Relaxed structures from a DFT study of these cases:
- a full inhibitor layer of hexafluoroacetylacetone (enol) (bound by Hhfac + OH* → C5HO2F6* + H2O) on amorphous HfO2 with 6.7 OH per nm²
- an inhibitor layer of hexafluoroacetylacetone (enol) (bound by Hhfac + OH* → C5HO2F6* + H2O) on amorphous HfO2 with 6.7 OH per nm²

They can include metastable forms and reference structures, such as a clean host or a free molecule. Learned potentials proposed many of the starting structures, and made any amorphous part.

A slab (C10F12H14Hf28O65), relaxed in r2SCAN+rVV10 with the first 49 atoms held:
129
Lattice="11.0452 0 0 -0.3012 10.8186 0 0 0 32.5" pbc="T T F"
H 3.936 6.808 6
O 4.147 7.473 6.655
H 0.503 1.544 7.021
H 2.618 3.776 7.005
O 1.034 0.885 7.479
O 1.971 3.436 7.627
H 6.892 8.544 7.691
O 1.544 9.102 7.869
O 9.528 8.735 8.066
Hf 3.057 7.979 8.209
H 4.377 10.627 8.22
O 2.018 6.307 8.3
O 4.565 9.685 8.312
O 6.901 8.257 8.61
Hf -0.088 9.996 8.559
O 10.165 4.413 8.75
Hf 2.333 1.742 8.914
O 4.261 1.958 8.916
Hf 1.026 4.792 8.981
H 6.879 6.044 8.958
O 9.872 0.572 9.287
O 6.962 5.309 9.578
O 7.571 2.533 9.751
Hf 8.725 8.243 9.782
O 1.72 0.124 9.932
Hf 5.617 9.168 10.042
O 1.548 3.061 10.13
Hf 8.717 4.309 10.109
O 3.958 7.954 10.117
Hf 5.618 2.347 10.356
O 9.403 6.454 10.389
O 10.53 9.066 10.431
O 5.564 0.263 10.567
Hf 8.797 1.012 10.78
O 7.66 9.826 10.836
O 0.983 5.385 10.872
O 5.046 4.194 10.951
O 6.887 7.56 10.973
O 9.74 2.813 11.216
Hf 6.206 5.764 11.69
O 1.466 8.172 11.661
Hf 0.733 10.249 11.7
Hf -0.152 6.857 11.828
Hf 0.517 3.438 11.92
O 7.726 4.499 11.956
O 4.279 2.079 12.061
O 6.846 1.814 12.203
Hf 3.387 7.977 12.179
O 5.192 9.052 12.168
O 9.968 0.184 12.252
O 0.999 1.502 12.353
O 4.184 6.145 12.383
O 10.293 5.047 12.604
O 2.794 10.181 12.575
Hf 5.145 0.31 12.652
Hf 7.394 8.705 12.733
Hf 4.054 3.933 12.843
O 9.406 8.125 12.806
O 2.067 4.118 13.209
O 6.85 6.849 13.376
O 6.692 10.459 13.505
Hf 7.415 3.182 13.599
O 5.793 4.377 13.639
O 0.428 9.91 13.723
O 0.391 6.875 13.926
Hf 10.748 1.068 13.985
O -0.035 3.156 14.212
O 8.828 1.776 14.286
O 3.044 8.087 14.267
O 4.431 0.229 14.55
Hf 10.285 5.149 14.589
O 3.789 2.789 14.685
Hf 2.253 10.14 14.743
O 8.307 4.739 14.761
Hf 10.142 8.618 14.763
O 7.878 8.689 14.91
H 4.831 7.514 15.027
O 1.533 1.194 15.05
O 6.514 1.957 15.108
Hf 1.896 3.314 15.121
Hf 7.831 0.204 15.16
Hf 7.478 6.621 15.252
Hf 1.895 6.85 15.421
O 9.547 10.524 15.359
O 3.299 5.277 15.544
O 9.493 6.837 15.631
O 5.433 7.135 15.693
O 0.824 5.032 15.836
O 0.941 8.645 15.856
Hf 4.774 1.613 16.048
O 6.41 0.031 16.651
O 3.13 10.612 16.661
O 5.244 3.704 16.812
H 6.205 3.74 16.904
Hf 4.61 5.689 16.957
O 2.672 2.557 17.086
O 6.866 5.704 17.061
H 5.801 10.038 17.067
F 0.036 2.635 17.217
O 2.99 7.185 17.181
H 2.552 10.609 17.43
H 3.082 8.093 17.486
F 0.377 0.568 17.795
H 7.22 6 17.904
C 0.634 1.841 18.13
C 2.152 2.058 18.138
O 5.007 1.622 18.31
O 5.293 7.04 18.649
O 3.502 4.974 18.717
C 2.833 1.63 19.253
C 4.245 1.63 19.284
F 0.06 2.066 19.313
F 0.954 4.618 19.423
F 4.667 9.706 19.456
C 3.069 5.603 19.716
C 4.682 7.393 19.687
H 2.279 1.382 20.145
F 6.49 8.829 20.246
C 3.586 6.77 20.272
C 5.163 8.73 20.26
C 1.821 4.991 20.37
F 6.133 1.152 20.663
C 4.928 1.714 20.661
F 5.079 3.016 20.979
F 2.142 3.909 21.098
F 1.197 5.852 21.183
H 3.129 7.195 21.15
F 4.73 8.969 21.499
F 4.191 1.141 21.625
